Relaxed surfaces of OSr3Te3Ba (P4/nmm)

Miller indices refer to the conventional cell with roughly a = 4.8 Å, c = 24.5 Å. A slab's termination, or an adsorbate's site, needn't be the most stable one. Unless it was free, the lattice is the bulk crystal's, which may come from another functional.

A (001) slab (2 Ba, 2 O, 6 Sr and 6 Te atoms), relaxed in r2SCAN with the first 8 atoms held:
16
Lattice="4.7932 0 0 0 4.7932 0 0 0 37.2585" pbc="T T F"
Ba 2.397 0 12.274
Te 0 2.397 12.501
Te 2.397 0 15.781
Sr 0 2.397 15.825
Sr 2.397 0 19.134
Te 0 2.397 19.154
Te 2.397 0 22.478
Sr 0 2.397 22.498
Sr 2.397 0 7.933
O 0 0 8.532
O 2.397 2.397 8.532
Sr 0 2.397 9.105
Sr 2.397 0 25.847
Te 0 2.397 25.815
Ba 0 2.397 29.231
Te 2.397 0 29.261

A (001) slab (2 Ba, 2 O, 6 Sr and 6 Te atoms), relaxed in r2SCAN:
16
Lattice="4.7932 0 0 0 4.7932 0 0 0 37.0844" pbc="T T F"
Te 2.397 0 7.853
Sr 0 2.397 8.029
Sr 2.397 0 11.203
Te 0 2.397 11.302
Te 2.397 0 14.547
Ba 0 2.397 14.801
Sr 2.397 0 17.925
O 0 0 18.542
O 2.397 2.397 18.542
Sr 0 2.397 19.159
Ba 2.397 0 22.283
Te 0 2.397 22.538
Te 2.397 0 25.782
Sr 0 2.397 25.881
Sr 2.397 0 29.056
Te 0 2.397 29.231

A (111) slab (8 Ba, 8 O, 24 Sr and 24 Te atoms), relaxed in r2SCAN with the first 26 atoms held:
64
Lattice="6.7786 0 0 3.3893 24.8409 0 0 0 29.0636" pbc="T T F"
Te 1.695 6.508 12.166
Sr 5.084 6.551 12.172
Sr 1.695 9.829 12.623
Te 5.084 9.849 12.626
O 3.389 23.916 12.853
O 6.779 23.916 12.853
Te 8.473 13.142 13.08
Sr 5.084 13.162 13.083
Sr 8.473 16.44 13.534
Te 5.084 16.483 13.54
Te 8.473 19.733 13.987
Ba 5.084 19.958 14.019
Sr 8.473 23.079 14.448
Sr 5.084 24.291 14.615
Ba 5.084 2.571 15.045
Te 1.695 2.796 15.076
Te 5.084 6.045 15.524
Sr 1.695 6.089 15.53
Te 1.695 9.387 15.984
Sr 5.084 9.367 15.981
O 3.389 23.454 16.211
O 6.779 23.454 16.211
Te 5.084 12.68 16.437
Sr 8.473 12.7 16.44
Sr 5.084 15.978 16.892
Te 8.473 16.021 16.898
Te 1.695 3.761 7.801
Sr 1.695 0.563 8.218
Ba 5.084 3.533 8.55
Te 5.084 6.963 8.818
Sr 1.695 6.939 8.973
Te 1.695 10.267 9.234
Sr 5.084 10.237 9.399
Te 5.084 13.583 9.704
Sr 8.473 13.491 9.848
O 0.255 0.53 9.919
O 3.135 0.53 9.919
Te 8.473 16.809 10.12
Sr 5.084 16.823 10.309
Te 5.084 20.318 10.326
Ba 8.473 20.078 10.656
Ba 1.695 2.37 11.249
Sr 5.084 23.627 11.218
Sr 5.084 0.105 11.31
Te 5.084 3.338 11.843
Te 5.084 19.191 17.22
Ba 8.473 20.159 17.814
Sr 5.084 22.423 17.754
Sr 8.473 23.743 17.846
Ba 1.695 2.451 18.408
Te 5.084 2.211 18.738
Sr 5.084 5.706 18.755
Te 1.695 5.72 18.943
O 3.135 21.998 19.145
O 7.033 21.998 19.145
Sr 1.695 9.037 19.215
Te 5.084 8.946 19.36
Sr 5.084 12.292 19.665
Te 1.695 12.262 19.829
Sr 8.473 15.59 20.09
Te 5.084 15.566 20.246
Ba 5.084 18.996 20.513
Sr 8.473 21.966 20.845
Te 8.473 18.767 21.263

A (112) slab (8 Ba, 8 O, 24 Sr and 24 Te atoms), relaxed in r2SCAN with the first 22 atoms held:
64
Lattice="6.7786 0 0 0 25.5252 0 0 0 28.8705" pbc="T T F"
Sr 1.695 8.89 12.355
Te 5.084 8.91 12.36
Sr 5.084 22.685 12.639
Sr 1.695 23.865 12.964
Te 1.695 12.115 13.243
Sr 5.084 12.134 13.248
Ba 5.084 1.377 13.8
Te 1.695 1.596 13.861
Sr 1.695 15.324 14.127
Te 5.084 15.366 14.139
O 0 22.825 14.435
O 3.389 22.825 14.435
Sr 1.695 4.8 14.744
Te 5.084 4.758 14.732
Te 1.695 18.529 15.01
Ba 5.084 18.748 15.07
Te 1.695 8.01 15.628
Sr 5.084 7.99 15.622
Sr 1.695 21.785 15.907
Sr 5.084 22.965 16.232
Sr 1.695 11.234 16.516
Te 5.084 11.215 16.51
Ba 5.336 20.907 8.03
Te 5.08 6.688 8.164
Te 1.942 20.253 8.232
Sr 1.689 6.821 8.373
O 5.937 23.064 8.468
Te 1.704 9.871 9.106
Sr 5.093 9.792 9.221
Sr 1.287 23.162 9.556
Sr 4.94 24.643 9.832
Te 5.112 13.001 9.971
Sr 1.722 12.96 10.097
Te 4.953 2.433 10.383
Ba 1.566 2.301 10.657
Te 1.755 16.06 10.883
Sr 5.151 16.136 10.972
O 3.197 23.665 11.045
Sr 5.044 5.654 11.334
O 6.662 24.061 11.318
Te 1.655 5.636 11.415
Ba 1.865 19.33 11.43
Te 5.254 19.445 11.612
Te 4.914 0.68 17.258
Ba 1.524 0.794 17.44
Te 1.735 14.489 17.455
Sr 5.124 14.471 17.536
O 3.506 21.589 17.552
O 0.192 21.984 17.825
Sr 5.017 3.988 17.899
Te 1.634 4.065 17.987
Ba 1.823 17.823 18.214
Te 5.215 17.692 18.488
Sr 1.668 7.165 18.773
Te 5.056 7.124 18.899
Sr 5.228 21.007 19.038
Sr 2.103 22.488 19.315
Sr 5.075 10.333 19.649
Te 1.685 10.253 19.764
O 4.231 22.585 20.402
Sr 1.7 13.303 20.498
Te 1.448 25.396 20.638
Te 5.088 13.437 20.706
Ba 4.832 24.743 20.841
